Relaxed structures: Pbam PbZrO3(001) on Fm-3m NaBr(100)

1 cell of PbZrO3(001) on 4 of NaBr(100), with [100] along [001]; the film is strained by +0.2% and −0.2% in the plane and +0.2% along its normal. The learned potential PET-MAD placed the film on the substrate, for up to three pairs of terminations. DFT then relaxed up to 6 Å on each side of the interface, with the rest of the substrate held and the rest of the film rigid, and the same atoms of each slab alone.

The interface (28 Br, 28 Na, 72 O, 24 Pb and 24 Zr atoms), relaxed in r2SCAN+rVV10:
176
Lattice="4.165 4.165 0 -8.3299 8.3299 0 0 0 56" pbc="T T F"
Br -2.081 6.242 6.501
Br 2.084 6.242 6.501
Br -6.246 10.407 6.501
Br -2.081 10.407 6.501
Na -4.162 4.162 6.63
Na 0.003 4.162 6.63
Na -8.327 8.327 6.63
Na -4.162 8.327 6.63
Na -2.074 2.085 9.492
Br 0 4.162 9.529
Na -6.239 6.25 9.492
Na -2.074 6.25 9.492
Br -4.165 8.327 9.529
Br 0 8.327 9.529
Na -6.239 10.415 9.492
Br -4.165 12.492 9.529
Na 0 0 12.461
Br -2.083 2.083 12.461
Br 2.083 2.083 12.461
Na -4.165 4.165 12.461
Na 0 4.165 12.461
Br -6.247 6.247 12.461
Br -2.083 6.247 12.461
Na -4.165 8.33 12.461
Br 0 0 15.406
Na -2.082 2.082 15.406
Na 2.083 2.083 15.406
Br -4.165 4.165 15.406
Br 0 4.165 15.406
Na -6.247 6.247 15.406
Na -2.083 6.247 15.406
Br -4.165 8.33 15.406
Na 0 0 18.352
Br -2.082 2.082 18.352
Br 2.083 2.083 18.352
Na -4.165 4.165 18.352
Na 0 4.165 18.352
Br -6.247 6.247 18.352
Br -2.083 6.247 18.352
Na -4.165 8.33 18.352
Na 2.069 2.092 21.229
Na -6.228 6.232 21.227
Na 2.089 6.234 21.231
Na -2.098 6.262 21.227
Br 0.017 8.311 21.343
Br -4.184 8.355 21.334
Br -0.02 4.176 21.353
Br -4.147 12.472 21.353
Br 1.972 2.175 24.15
Br 2.2 6.082 24.131
Br -6.122 6.168 24.144
Br -2.23 6.389 24.119
Na -4.085 12.376 24.733
Na -4.004 4.05 24.847
Na -0.153 4.319 24.788
Na -4.23 8.426 24.86
O -1.942 4.207 26.577
O 0.027 6.412 26.607
O -5.855 8.371 26.745
O -4.138 10.813 26.703
Zr -2.082 2.212 26.941
Zr -1.968 6.253 26.931
Zr -6.24 10.396 26.94
Zr -2.119 10.428 26.933
O 0.03 1.915 27.01
O -2.312 8.364 26.966
O 1.975 4.203 27.209
O -4.151 6.128 27.181
Pb 3.992 4.105 28.695
Pb -4.234 8.177 28.681
O -1.886 5.988 28.916
O -6.426 6.525 28.913
O 1.821 6.493 28.92
O -5.929 10.267 28.918
Pb 0.26 4.296 29.014
Pb -4.034 4.441 29.009
O 2.125 4.216 30.56
O -4.134 6.29 30.575
O 0.04 2.215 30.797
O -1.978 8.376 30.829
Zr -1.992 2.145 30.987
Zr -6.252 6.277 30.981
Zr -2.037 6.346 30.985
Zr -6.226 10.418 30.985
O -2.312 4.171 31.21
O -0.007 6.031 31.201
O -6.064 8.4 31.273
O -4.107 10.611 31.29
O 2.068 2.58 33.028
Pb -3.929 4.348 33.03
Pb 0.167 4.436 33.03
O 2.15 5.843 33.028
O -5.765 6.257 33.028
O -2.509 6.322 33.028
Pb -4.343 8.226 33.027
Pb -4.267 12.307 33.027
O -2.275 4.176 34.829
O -0.004 6.072 34.823
O -6.001 8.407 34.824
O -4.104 10.677 34.822
Zr 2.067 2.095 35.086
Zr -2.008 2.158 35.084
Zr -6.251 6.253 35.085
Zr -2.021 6.329 35.084
O 0.029 2.121 35.268
O -2.055 8.374 35.253
O 2.106 4.209 35.466
O -4.136 6.293 35.465
Pb 3.969 4.014 37.133
Pb -3.959 4.43 37.136
Pb 0.252 4.403 37.135
O -1.903 5.941 37.134
O 1.733 6.441 37.134
O -6.373 6.644 37.134
Pb -4.307 8.14 37.135
O -5.841 10.309 37.134
O 2.111 4.209 38.802
O -4.137 6.296 38.804
O 0.029 2.123 39
O -2.054 8.374 39.014
Zr 2.066 2.095 39.183
Zr -2.008 2.158 39.184
Zr -6.251 6.252 39.184
Zr -2.021 6.329 39.184
O -2.275 4.175 39.438
O -0.004 6.074 39.445
O -6.005 8.407 39.442
O -4.104 10.671 39.449
O 2.068 2.58 41.24
Pb -3.929 4.348 41.242
Pb 0.167 4.436 41.242
O 2.15 5.843 41.239
O -5.765 6.257 41.24
O -2.509 6.322 41.24
Pb -4.343 8.226 41.239
Pb -4.267 12.307 41.239
O -2.275 4.176 43.041
O -0.004 6.072 43.035
O -6.001 8.407 43.036
O -4.104 10.677 43.034
Zr 2.067 2.095 43.298
Zr -2.008 2.158 43.296
Zr -6.251 6.253 43.297
Zr -2.021 6.329 43.296
O 0.029 2.121 43.48
O -2.055 8.374 43.465
O 2.106 4.209 43.678
O -4.136 6.293 43.677
Pb 3.952 4.021 45.334
Pb -3.953 4.442 45.334
Pb 0.262 4.396 45.335
O -1.886 5.936 45.347
O 1.748 6.46 45.347
O -6.389 6.65 45.347
Pb -4.321 8.135 45.334
O -5.854 10.288 45.348
O 2.111 4.207 46.872
O -4.138 6.293 46.875
O 0.028 2.122 47.333
O -2.054 8.374 47.344
Zr -2.039 2.148 47.41
Zr 2.092 2.105 47.41
Zr -6.243 6.279 47.413
Zr -2.034 6.307 47.411
O -2.461 4.151 47.694
O -0.03 5.886 47.699
O -5.814 8.431 47.697
O -4.08 10.864 47.703
O 2.015 2.789 49.377
O 2.2 5.624 49.375
O -5.556 6.203 49.379
O -2.722 6.373 49.376
Pb 3.865 4.04 49.514
Pb 0.348 4.38 49.513
Pb -3.978 4.53 49.504
Pb -4.3 8.049 49.51

The strained slab of Pbam PbZrO3(001) alone (72 O, 24 Pb and 24 Zr atoms), relaxed in r2SCAN+rVV10:
120
Lattice="4.165 4.165 0 -8.3299 8.3299 0 0 0 36" pbc="T T F"
O -2.078 4.222 6.533
O 0.043 6.267 6.525
O -6.053 8.331 6.731
O -4.178 10.617 6.732
O -0.016 1.954 6.866
Zr 2.053 2.059 6.931
Zr -2.137 2.267 6.916
Zr -1.911 6.209 6.913
O -2.224 8.329 6.859
Zr -2.122 10.399 6.926
O 2.038 4.189 7.146
O -4.154 6.216 7.141
Pb -4.174 8.209 8.45
Pb 4.024 4.169 8.463
O -2.327 2.333 8.866
O -1.847 6.026 8.865
O -6.115 10.251 8.861
O -2.256 10.55 8.858
Pb 0.306 4.277 8.989
Pb -4.068 4.488 8.979
O 2.153 4.223 10.513
O -4.122 6.33 10.517
O 0.04 2.276 10.805
O -1.905 8.384 10.823
Zr -6.246 6.297 10.943
Zr -2.035 6.36 10.947
Zr -6.214 10.426 10.948
Zr -1.981 2.147 10.95
O -2.339 4.177 11.146
O -0.003 6.008 11.149
O -6.095 8.402 11.247
O -4.106 10.578 11.25
O 2.069 2.582 12.984
Pb -3.927 4.35 12.986
Pb 0.168 4.438 12.986
O 2.152 5.846 12.984
O -5.763 6.259 12.984
O -2.507 6.324 12.984
Pb -4.342 8.227 12.983
Pb -4.265 12.309 12.983
O -2.273 4.178 14.785
O -0.002 6.074 14.779
O -5.999 8.409 14.78
O -4.102 10.679 14.778
Zr 2.069 2.097 15.042
Zr -2.006 2.16 15.041
Zr -6.25 6.255 15.041
Zr -2.019 6.331 15.04
O 0.031 2.123 15.224
O -2.053 8.376 15.209
O 2.108 4.211 15.423
O -4.135 6.295 15.421
Pb 3.97 4.016 17.089
Pb -3.957 4.432 17.092
Pb 0.254 4.405 17.091
O -1.901 5.943 17.09
O 1.735 6.444 17.09
O -6.371 6.646 17.09
Pb -4.305 8.142 17.091
O -5.84 10.31 17.09
O 2.112 4.211 18.759
O -4.135 6.298 18.76
O 0.031 2.125 18.956
O -2.052 8.376 18.97
Zr 2.068 2.097 19.139
Zr -2.006 2.16 19.14
Zr -6.249 6.254 19.14
Zr -2.019 6.331 19.14
O -2.274 4.177 19.394
O -0.002 6.076 19.401
O -6.003 8.409 19.398
O -4.102 10.673 19.405
O 2.069 2.582 21.196
Pb -3.927 4.35 21.198
Pb 0.168 4.438 21.198
O 2.152 5.846 21.196
O -5.763 6.259 21.196
O -2.507 6.324 21.196
Pb -4.342 8.227 21.195
Pb -4.265 12.309 21.195
O -2.273 4.178 22.997
O -0.002 6.074 22.991
O -5.999 8.409 22.992
O -4.102 10.679 22.99
Zr 2.069 2.097 23.254
Zr -2.006 2.16 23.252
Zr -6.25 6.255 23.253
Zr -2.019 6.331 23.252
O 0.031 2.123 23.436
O -2.053 8.376 23.421
O 2.108 4.211 23.634
O -4.135 6.295 23.633
Pb 3.954 4.023 25.29
Pb -3.951 4.444 25.29
Pb 0.264 4.398 25.292
O -1.885 5.938 25.303
O 1.75 6.462 25.303
O -6.387 6.652 25.304
Pb -4.32 8.137 25.29
O -5.852 10.29 25.304
O 2.112 4.209 26.828
O -4.136 6.295 26.831
O 0.03 2.124 27.289
O -2.053 8.376 27.3
Zr 2.094 2.107 27.367
Zr -2.037 2.15 27.366
Zr -6.241 6.281 27.369
Zr -2.032 6.309 27.367
O -2.459 4.153 27.651
O -0.028 5.888 27.655
O -5.812 8.433 27.654
O -4.079 10.866 27.659
O 2.017 2.791 29.333
O 2.202 5.626 29.331
O -5.554 6.205 29.335
O -2.72 6.375 29.332
Pb 3.867 4.042 29.47
Pb 0.35 4.382 29.469
Pb -3.977 4.532 29.46
Pb -4.298 8.05 29.466

The interface (28 Br, 28 Na, 72 O, 24 Pb and 24 Zr atoms), relaxed in r2SCAN+rVV10:
176
Lattice="4.165 4.165 0 -8.3299 8.3299 0 0 0 56" pbc="T T F"
Br -2.081 6.242 6.527
Br 2.084 6.242 6.527
Br -6.246 10.407 6.527
Br -2.081 10.407 6.527
Na -4.162 4.162 6.656
Na 0.003 4.162 6.656
Na -8.327 8.327 6.656
Na -4.162 8.327 6.656
Na -2.074 2.085 9.517
Na -6.239 6.25 9.517
Na -2.074 6.25 9.517
Na -6.239 10.415 9.517
Br 0 4.162 9.555
Br -4.165 8.327 9.555
Br 0 8.327 9.555
Br -4.165 12.492 9.555
Na 0 0 12.487
Br -2.083 2.083 12.487
Br 2.083 2.083 12.487
Na -4.165 4.165 12.487
Na 0 4.165 12.487
Br -6.247 6.247 12.487
Br -2.083 6.247 12.487
Na -4.165 8.33 12.487
Br 0 0 15.432
Na -2.082 2.082 15.432
Na 2.083 2.083 15.432
Br -4.165 4.165 15.432
Br 0 4.165 15.432
Na -6.247 6.247 15.432
Na -2.083 6.247 15.432
Br -4.165 8.33 15.432
Na 0 0 18.377
Br -2.082 2.082 18.377
Br 2.083 2.083 18.377
Na -4.165 4.165 18.377
Na 0 4.165 18.377
Br -6.247 6.247 18.377
Br -2.083 6.247 18.377
Na -4.165 8.33 18.377
Na 2.07 2.07 21.267
Br -4.125 4.155 21.336
Na -6.206 6.227 21.255
Na 2.069 6.235 21.267
Na -2.103 6.289 21.256
Br -4.175 8.37 21.337
Br -0.031 4.165 21.4
Br -4.165 12.464 21.399
Br 1.867 2.137 24.204
Br 2.138 6.032 24.205
Br -6.016 6.211 24.155
Br -2.118 6.476 24.156
Na -0.25 4.242 24.581
Na -4.088 12.243 24.578
Na -3.994 4.207 25.1
Na -4.121 8.501 25.096
O -1.806 4.23 26.564
O -4.099 10.689 26.559
O 0.062 6.551 26.823
O -5.94 8.39 26.824
Zr -2.067 2.207 26.991
O -4.145 5.99 27.033
Zr -1.978 6.267 26.955
Zr -6.228 6.351 26.953
O -2.34 8.349 27.031
Zr -6.121 10.427 26.989
O 0.122 2.164 27.265
O 2.163 4.285 27.265
Pb 0.019 4.014 28.871
Pb 4.014 4.184 28.87
Pb -4.038 4.43 28.92
O -2.02 5.933 28.943
Pb -3.901 8.453 28.918
O -2.4 10.473 28.94
O -2.124 2.618 28.965
O -5.708 10.369 28.963
O 0.099 2.331 30.693
O 2.328 4.263 30.694
O -4.137 6.094 30.768
O -2.237 8.359 30.775
Zr -2.06 2.121 31.017
Zr -6.155 6.348 31.021
Zr -1.979 6.34 31.025
Zr -6.207 10.436 31.013
O 0.063 6.31 31.196
O -6.181 8.393 31.192
O -2.022 4.231 31.392
O -4.099 10.48 31.39
O -1.639 2 33.059
O 1.994 2.501 33.059
Pb -0.159 4.035 33.058
Pb -3.876 4.425 33.06
O -2.395 6.463 33.059
Pb -3.922 8.616 33.061
O -1.866 10.128 33.059
Pb -4.27 12.327 33.06
O -2.017 4.231 34.728
O -4.099 10.482 34.729
O 0.066 6.31 34.925
O -6.182 8.395 34.939
Zr -2.061 2.116 35.108
Zr -1.971 6.345 35.109
Zr -6.148 6.35 35.109
Zr -6.214 10.439 35.109
O 0.099 2.363 35.374
O 2.362 4.263 35.367
O -4.131 6.096 35.37
O -2.238 8.362 35.364
O -2.06 2.602 37.165
Pb -0.065 3.999 37.164
Pb 4.024 4.082 37.164
Pb -3.961 4.457 37.167
O -1.978 5.865 37.165
Pb -3.891 8.534 37.167
O -5.728 10.443 37.165
O -2.472 10.508 37.165
O 0.098 2.369 38.959
O 2.366 4.264 38.961
O -4.131 6.094 38.96
O -2.238 8.362 38.966
Zr -2.06 2.116 39.223
Zr -1.971 6.345 39.222
Zr -6.149 6.351 39.221
Zr -6.214 10.439 39.222
O 0.066 6.308 39.405
O -6.182 8.396 39.39
O -2.022 4.231 39.603
O -4.099 10.48 39.602
O -1.639 2 41.271
O 1.994 2.501 41.271
Pb -0.159 4.035 41.27
Pb -3.876 4.425 41.272
O -2.395 6.463 41.271
Pb -3.922 8.616 41.273
O -1.866 10.128 41.271
Pb -4.27 12.327 41.272
O -2.017 4.231 42.94
O -4.099 10.482 42.941
O 0.066 6.31 43.137
O -6.182 8.395 43.151
Zr -2.061 2.116 43.32
Zr -1.971 6.345 43.321
Zr -6.148 6.35 43.321
Zr -6.214 10.439 43.321
O 0.099 2.363 43.586
O 2.362 4.263 43.579
O -4.131 6.096 43.582
O -2.238 8.362 43.575
O -2.01 2.583 45.381
Pb -0.078 4.005 45.361
Pb 4.012 4.085 45.359
Pb -3.956 4.457 45.373
O -2.021 5.874 45.379
Pb -3.875 8.535 45.369
O -5.747 10.489 45.384
O -2.458 10.474 45.379
O 0.147 2.575 47.239
O -4.176 5.916 47.235
O -2.396 8.314 47.208
O 2.588 4.307 47.254
Zr -2.074 2.16 47.465
Zr -1.952 6.308 47.459
Zr -6.195 6.367 47.459
Zr -6.173 10.413 47.465
O 0.071 6.292 47.619
O -6.219 8.391 47.614
O -2.033 4.23 47.81
O -4.101 10.434 47.813
O -1.474 1.953 49.436
O 1.945 2.685 49.435
O -2.557 6.526 49.429
O -1.816 9.928 49.432
Pb -0.089 3.76 49.463
Pb 3.757 4.075 49.452
Pb -3.93 4.71 49.467
Pb -3.626 8.564 49.486

The strained slab of Pbam PbZrO3(001) alone (72 O, 24 Pb and 24 Zr atoms), relaxed in r2SCAN+rVV10:
120
Lattice="4.165 4.165 0 -8.3299 8.3299 0 0 0 36" pbc="T T F"
O -4.097 10.479 6.549
O -2.012 4.231 6.555
O 0.068 6.315 6.696
O -6.178 8.395 6.698
Zr -2.093 2.242 6.982
Zr -1.937 6.22 6.98
Zr -6.274 6.39 6.978
Zr -6.085 10.401 6.98
O 0.104 2.215 7.166
O 2.219 4.266 7.164
O -4.132 6.244 7.162
O -2.084 8.36 7.161
Pb 0.125 4.018 8.785
Pb 4.021 4.292 8.783
Pb -4.154 4.444 8.784
Pb -3.886 8.336 8.783
O -2.152 2.524 8.913
O -1.88 5.942 8.911
O -5.801 10.339 8.91
O -2.39 10.612 8.909
O 0.096 2.308 10.646
O 2.307 4.258 10.649
O -4.125 6.153 10.648
O -2.176 8.368 10.656
Zr -2.062 2.125 10.984
Zr -1.968 6.335 10.983
Zr -6.158 6.359 10.979
Zr -6.201 10.433 10.98
O 0.067 6.311 11.215
O -6.177 8.396 11.211
O -2.019 4.232 11.349
O -4.096 10.481 11.347
O -1.636 2.001 13.016
O 1.997 2.502 13.016
Pb -0.156 4.037 13.015
Pb -3.873 4.426 13.017
O -2.392 6.464 13.016
Pb -3.919 8.617 13.018
O -1.863 10.129 13.016
Pb -4.267 12.328 13.017
O -2.014 4.232 14.685
O -4.097 10.483 14.686
O 0.069 6.311 14.882
O -6.179 8.396 14.896
Zr -2.059 2.117 15.065
Zr -1.968 6.346 15.066
Zr -6.146 6.351 15.066
Zr -6.211 10.44 15.066
O 0.101 2.364 15.331
O 2.365 4.264 15.324
O -4.129 6.097 15.327
O -2.235 8.363 15.32
O -2.057 2.603 17.122
Pb -0.062 4 17.121
Pb 4.027 4.083 17.121
Pb -3.958 4.458 17.124
O -1.975 5.866 17.122
Pb -3.889 8.535 17.124
O -5.725 10.444 17.122
O -2.469 10.51 17.122
O 0.101 2.37 18.916
O 2.369 4.265 18.918
O -4.129 6.095 18.917
O -2.235 8.363 18.923
Zr -2.058 2.118 19.18
Zr -1.968 6.346 19.178
Zr -6.146 6.352 19.178
Zr -6.211 10.44 19.179
O -6.179 8.397 19.347
O 0.069 6.309 19.362
O -2.019 4.232 19.56
O -4.096 10.481 19.559
O -1.636 2.001 21.228
O 1.997 2.502 21.228
Pb -0.156 4.037 21.227
Pb -3.873 4.426 21.229
O -2.392 6.464 21.228
Pb -3.919 8.617 21.23
O -1.863 10.129 21.228
Pb -4.267 12.328 21.229
O -2.014 4.232 22.896
O -4.097 10.483 22.897
O 0.069 6.311 23.094
O -6.179 8.396 23.108
Zr -2.059 2.117 23.277
Zr -1.968 6.346 23.278
Zr -6.146 6.351 23.278
Zr -6.211 10.44 23.278
O 0.101 2.364 23.543
O 2.365 4.264 23.536
O -4.129 6.097 23.539
O -2.235 8.363 23.532
O -2.008 2.584 25.338
Pb -0.075 4.006 25.318
Pb 4.015 4.086 25.316
Pb -3.953 4.458 25.33
O -2.018 5.875 25.335
Pb -3.872 8.536 25.326
O -5.744 10.49 25.341
O -2.455 10.475 25.336
O 0.149 2.576 27.196
O 2.591 4.309 27.211
O -4.174 5.918 27.192
O -2.393 8.315 27.165
Zr -2.071 2.162 27.422
Zr -1.949 6.309 27.416
Zr -6.192 6.368 27.416
Zr -6.17 10.414 27.421
O 0.074 6.293 27.576
O -6.217 8.392 27.571
O -2.03 4.231 27.766
O -4.098 10.435 27.77
O -1.471 1.954 29.393
O 1.948 2.686 29.392
Pb -0.086 3.761 29.42
Pb 3.76 4.076 29.409
Pb -3.928 4.711 29.424
O -2.555 6.527 29.386
Pb -3.623 8.565 29.443
O -1.813 9.93 29.389

The interface (28 Br, 28 Na, 72 O, 24 Pb and 24 Zr atoms), relaxed in r2SCAN+rVV10:
176
Lattice="4.165 4.165 0 -8.3299 8.3299 0 0 0 57.6" pbc="T T F"
Br -2.081 6.242 7.142
Br 2.084 6.242 7.142
Br -6.246 10.407 7.142
Br -2.081 10.407 7.142
Na -4.162 4.162 7.271
Na 0.003 4.162 7.271
Na -8.327 8.327 7.271
Na -4.162 8.327 7.271
Na -2.074 2.085 10.133
Na -6.239 6.25 10.133
Na -2.074 6.25 10.133
Na -6.239 10.415 10.133
Br 0 4.162 10.17
Br -4.165 8.327 10.17
Br 0 8.327 10.17
Br -4.165 12.492 10.17
Na 0 0 13.103
Br -2.083 2.083 13.103
Br 2.083 2.083 13.103
Na -4.165 4.165 13.103
Na 0 4.165 13.103
Br -6.247 6.247 13.103
Br -2.083 6.247 13.103
Na -4.165 8.33 13.103
Br 0 0 16.048
Na -2.082 2.082 16.048
Na 2.083 2.083 16.048
Br -4.165 4.165 16.048
Br 0 4.165 16.048
Na -6.247 6.247 16.048
Na -2.083 6.247 16.048
Br -4.165 8.33 16.048
Na 0 0 18.993
Br -2.082 2.082 18.993
Br 2.083 2.083 18.993
Na -4.165 4.165 18.993
Na 0 4.165 18.993
Br -6.247 6.247 18.993
Br -2.083 6.247 18.993
Na -4.165 8.33 18.993
Na 2.049 2.084 21.874
Na -2.116 6.248 21.878
Na 2.055 6.242 21.876
Na -2.11 10.408 21.879
Br -0.036 4.167 21.991
Br 4.137 4.158 21.991
Br -4.199 8.332 21.994
Br -0.027 8.325 21.993
Br 1.989 2.091 24.774
Br 2.035 6.209 24.777
Br -2.153 6.276 24.783
Br -2.109 10.397 24.786
Na 4.109 4.117 25.219
Na -0.109 4.169 25.218
Na -0.022 8.315 25.216
Na -4.239 8.368 25.211
O -0.644 4.146 27.664
O -3.691 4.161 27.663
O -4.246 8.882 27.664
O -4.261 11.929 27.664
Pb -2.141 2.375 27.823
Pb -2.198 5.932 27.831
Pb -6.03 10.431 27.82
Pb -2.473 10.374 27.833
O -4.008 6.261 29.547
O -2.147 8.566 29.546
O -0.356 2.05 29.553
O 1.971 3.888 29.552
Zr -0.028 4.164 29.691
Zr 4.085 4.216 29.691
O -0.076 6.237 29.742
O -6.336 8.334 29.744
Zr -4.263 8.261 29.692
Zr -0.147 8.31 29.691
O -2.169 4.167 30.085
O -4.242 10.405 30.086
Pb -1.95 2.312 31.777
Pb 2.236 2.295 31.772
O 0.045 3.805 31.77
O 3.723 4.289 31.769
O -4.387 4.502 31.77
Pb -2.39 5.995 31.779
O -3.902 8.189 31.77
Pb -2.414 10.183 31.778
O -2.172 4.16 33.438
O -4.254 10.403 33.437
O -0.089 6.237 33.648
O -6.336 8.317 33.634
Zr -0.056 4.192 33.818
Zr 4.122 4.187 33.818
Zr -4.299 8.288 33.817
Zr -0.121 8.281 33.818
O -0.31 2.039 34.073
O 1.961 3.938 34.079
O -4.04 6.27 34.077
O -2.139 8.535 34.083
Pb -1.964 2.211 35.876
Pb 2.132 2.299 35.876
O -3.8 4.121 35.874
O -0.544 4.186 35.874
Pb -2.378 6.089 35.873
O -4.297 8.774 35.874
Pb -2.302 10.171 35.873
O -4.215 12.037 35.874
O -0.31 2.039 37.675
O 1.961 3.936 37.669
O -4.036 6.271 37.67
O -2.139 8.541 37.668
Zr -0.056 4.193 37.93
Zr 4.122 4.187 37.931
Zr -4.298 8.289 37.932
Zr -0.121 8.281 37.931
O -0.089 6.238 38.099
O -6.336 8.315 38.114
O -2.171 4.157 38.311
O -4.259 10.402 38.312
Pb -1.994 2.293 39.982
Pb 2.217 2.267 39.981
O 0.062 3.805 39.98
O 3.698 4.305 39.98
O -4.408 4.508 39.98
Pb -2.342 6.004 39.981
O -3.876 8.172 39.98
Pb -2.396 10.207 39.979
O -2.172 4.16 41.65
O -4.254 10.403 41.649
O -6.336 8.317 41.846
O -0.089 6.237 41.86
Zr -0.056 4.192 42.03
Zr 4.122 4.187 42.03
Zr -4.299 8.288 42.029
Zr -0.121 8.281 42.03
O -0.31 2.039 42.284
O 1.961 3.938 42.291
O -4.04 6.27 42.288
O -2.139 8.535 42.295
Pb -1.964 2.211 44.088
Pb 2.132 2.299 44.088
O -3.8 4.121 44.086
O -0.544 4.186 44.086
Pb -2.378 6.089 44.085
O -4.297 8.774 44.086
Pb -2.302 10.171 44.085
O -4.215 12.037 44.086
O -0.31 2.039 45.887
O 1.961 3.936 45.881
O -4.036 6.271 45.882
O -2.139 8.541 45.88
Zr -0.059 4.185 46.135
Zr 4.107 4.189 46.131
Zr -4.286 8.289 46.131
Zr -0.119 8.291 46.135
O -0.089 6.238 46.258
O -6.336 8.318 46.283
O -2.172 4.155 46.608
O -4.256 10.402 46.608
O 0.139 3.961 48.21
O 3.869 4.378 48.208
O -4.042 8.098 48.208
O -0.317 8.512 48.21
Pb -6.079 10.442 48.342
Pb -2.437 10.361 48.336
Pb -2.134 2.328 48.351
Pb -2.216 5.975 48.354
O -2.169 4.153 49.87
O -4.252 10.401 49.866
Zr -0.099 0.134 50.147
Zr -4.244 8.175 50.146
Zr 0.057 4.144 50.151
O -0.089 6.236 50.179
O -6.334 8.315 50.173
Zr -0.239 8.329 50.151
O -0.205 2.112 50.447
O -4.132 6.194 50.443
O 2.036 4.039 50.458
O -2.213 8.436 50.46

The strained slab of Pbam PbZrO3(001) alone (72 O, 24 Pb and 24 Zr atoms), relaxed in r2SCAN+rVV10:
120
Lattice="4.165 4.165 0 -8.3299 8.3299 0 0 0 36" pbc="T T F"
Pb -2.05 2.39 6.609
Pb -2.323 5.912 6.605
Pb -2.506 10.258 6.604
Pb -6.027 10.541 6.603
O -3.603 4.08 6.712
O -0.766 4.225 6.713
O -4.342 8.982 6.714
O -4.19 11.819 6.714
O -0.536 2.008 8.409
O 1.92 3.716 8.406
O -3.843 6.298 8.403
O -2.121 8.741 8.401
Zr -0.083 4.165 8.669
Zr 4.077 4.171 8.671
O -0.085 6.236 8.711
O -6.348 8.326 8.719
Zr -4.277 8.301 8.672
Zr -0.117 8.309 8.671
O -2.181 4.161 9.184
O -4.259 10.401 9.186
O 0.059 3.786 10.734
O 3.691 4.311 10.734
O -4.422 4.52 10.734
O -3.892 8.161 10.735
Pb -1.989 2.304 10.754
Pb 2.217 2.265 10.752
Pb -2.372 6 10.761
Pb -2.419 10.21 10.758
O -2.182 4.158 12.406
O -4.265 10.401 12.405
O -0.099 6.236 12.617
O -6.347 8.315 12.603
Zr -0.066 4.191 12.787
Zr 4.111 4.185 12.787
Zr -4.309 8.287 12.786
Zr -0.132 8.279 12.787
O -0.321 2.037 13.041
O 1.951 3.936 13.048
O -4.05 6.269 13.045
O -2.149 8.533 13.051
Pb -1.974 2.209 14.845
Pb 2.121 2.298 14.845
O -3.811 4.119 14.843
O -0.555 4.184 14.842
Pb -2.389 6.087 14.841
O -4.308 8.772 14.843
Pb -2.312 10.169 14.841
O -4.225 12.035 14.842
O -0.321 2.038 16.644
O 1.951 3.934 16.638
O -4.047 6.269 16.639
O -2.15 8.539 16.637
Zr -0.067 4.191 16.898
Zr 4.111 4.185 16.899
Zr -4.308 8.287 16.9
Zr -0.132 8.279 16.9
O -0.1 6.236 17.067
O -6.346 8.313 17.083
O -2.182 4.155 17.279
O -4.269 10.401 17.281
Pb 2.206 2.265 18.95
O 0.051 3.803 18.948
O 3.688 4.303 18.949
O -4.418 4.506 18.948
Pb -2.353 6.002 18.95
O -3.887 8.171 18.949
Pb -2.407 10.206 18.948
Pb -2.005 2.292 18.95
O -2.182 4.158 20.618
O -4.265 10.401 20.617
O -0.099 6.236 20.828
O -6.347 8.315 20.814
Zr -0.066 4.191 20.998
Zr 4.111 4.185 20.998
Zr -4.309 8.287 20.997
Zr -0.132 8.279 20.999
O -0.321 2.037 21.253
O 1.951 3.936 21.26
O -4.05 6.269 21.257
O -2.149 8.533 21.263
Pb -1.974 2.209 23.056
Pb 2.121 2.298 23.057
O -3.811 4.119 23.055
O -0.555 4.184 23.054
Pb -2.389 6.087 23.053
O -4.308 8.772 23.055
Pb -2.312 10.169 23.053
O -4.225 12.035 23.054
O 1.951 3.934 24.85
O -2.15 8.539 24.848
O -0.321 2.038 24.856
O -4.047 6.269 24.851
Zr -0.07 4.183 25.104
Zr 4.096 4.187 25.099
Zr -4.297 8.287 25.1
Zr -0.13 8.289 25.104
O -0.1 6.236 25.227
O -6.347 8.317 25.252
O -2.182 4.154 25.577
O -4.266 10.401 25.577
O 0.128 3.959 27.178
O 3.859 4.376 27.177
O -4.052 8.096 27.176
O -0.327 8.511 27.178
Pb -2.144 2.326 27.32
Pb -2.226 5.973 27.323
Pb -6.09 10.441 27.31
Pb -2.447 10.359 27.304
O -2.18 4.151 28.838
O -4.262 10.399 28.834
Zr -0.11 0.132 29.115
Zr 0.046 4.143 29.119
O -0.099 6.234 29.147
Zr -4.255 8.174 29.114
O -6.345 8.313 29.142
Zr -0.249 8.327 29.12
O -0.216 2.11 29.415
O 2.025 4.037 29.427
O -4.143 6.192 29.411
O -2.224 8.434 29.428
